Relaxed crystal structures

FeWO4 (P-1), relaxed in r2SCAN+U:
{"group": "P-1", "cell": {"a": 5.478, "b": 5.512, "c": 5.519, "alpha": 89.38, "beta": 89.05, "gamma": 64.97}, "sites": [["Fe", "2i", 0.0049, 0.2542, 0.3618], ["W", "2i", 0.4991, 0.7469, 0.152], ["O", "2i", 0.2239, 0.3233, 0.6433], ["O", "2i", 0.2307, 0.8134, 0.3701], ["O", "2i", 0.3136, 0.1432, 0.1142], ["O", "2i", 0.3137, 0.6472, 0.8917]]}

Cs2FeO(AsO4) (Ama2), relaxed in r2SCAN+U:
{"group": "Ama2", "cell": {"a": 6.18, "b": 15.667, "c": 7.727}, "sites": [["Cs", "4b", 0.25, 0.2134, 0.7875], ["Cs", "4b", 0.25, 0.9229, 0.537], ["Fe", "4a", 0, 0, 0.0206], ["As", "4b", 0.25, 0.144, 0.2579], ["O", "4b", 0.25, 0.9969, 0.8931], ["O", "4b", 0.25, 0.1192, 0.4683], ["O", "4b", 0.25, 0.2477, 0.2099], ["O", "8c", 0.0223, 0.0986, 0.1671]]}

Cs2FeO(AsO4) (Ama2), relaxed in r2SCAN+U:
{"group": "Ama2", "cell": {"a": 6.293, "b": 9.723, "c": 12.693}, "sites": [["Cs", "4b", 0.25, 0.663, 0.02], ["Cs", "4b", 0.25, 0.6592, 0.3611], ["Fe", "4a", 0, 0, 0.1253], ["As", "4b", 0.25, 0.2702, 0.1988], ["O", "4b", 0.25, 0.9807, 1.0525], ["O", "4b", 0.25, 0.3671, 0.3066], ["O", "4b", 0.25, 0.3512, 0.0823], ["O", "8c", 0.0293, 0.1644, 0.2072]]}

Cs3FeO(AsO4) (Ima2), relaxed in r2SCAN+U:
{"group": "Ima2", "cell": {"a": 6.59, "b": 9.788, "c": 14.435}, "sites": [["Cs", "4b", 0.25, 0.6635, 0.911], ["Cs", "4b", 0.25, 0.6296, 0.1672], ["Cs", "4b", 0.25, 0.122, 0.2023], ["Fe", "4a", 0, 0, -0.0894], ["As", "4b", 0.25, 0.2618, -0.0004], ["O", "4b", 0.25, 0.9493, 0.8543], ["O", "4b", 0.25, 0.3739, 0.0896], ["O", "4b", 0.25, 0.3437, 0.8966], ["O", "8c", 0.0403, 0.1616, 0.0151]]}

Cs2FeO(AsO4) (C2221), relaxed in r2SCAN+U:
{"group": "C222_1", "cell": {"a": 5.663, "b": 22.776, "c": 6.307}, "sites": [["Cs", "4b", 0, 0.438, 0.25], ["Cs", "4b", 0, 0.2303, 0.25], ["Fe", "4b", 0, 0.0404, 0.25], ["As", "4b", 0, 0.6322, 0.25], ["O", "4a", 0.0514, 0, 0], ["O", "8c", 0.2719, 0.0859, 0.3161], ["O", "8c", 0.5674, 0.1717, 0.4633]]}

Cs2FeO(AsO4) (C2/m), relaxed in r2SCAN+U:
{"group": "C2/m", "cell": {"a": 14.961, "b": 7.699, "c": 7.17, "beta": 71.78}, "sites": [["Cs", "8j", 0.1594, 0.2493, 0.2952], ["Fe", "4g", 0, 0.1703, 0], ["As", "4i", 0.1216, 0.5, 0.7767], ["O", "4i", 0.0761, 0, 0.0605], ["O", "4i", 0.2079, 0.5, 0.5626], ["O", "4i", 0.1632, 0.5, 0.967], ["O", "8j", 0.0523, 0.3196, 0.7789]]}
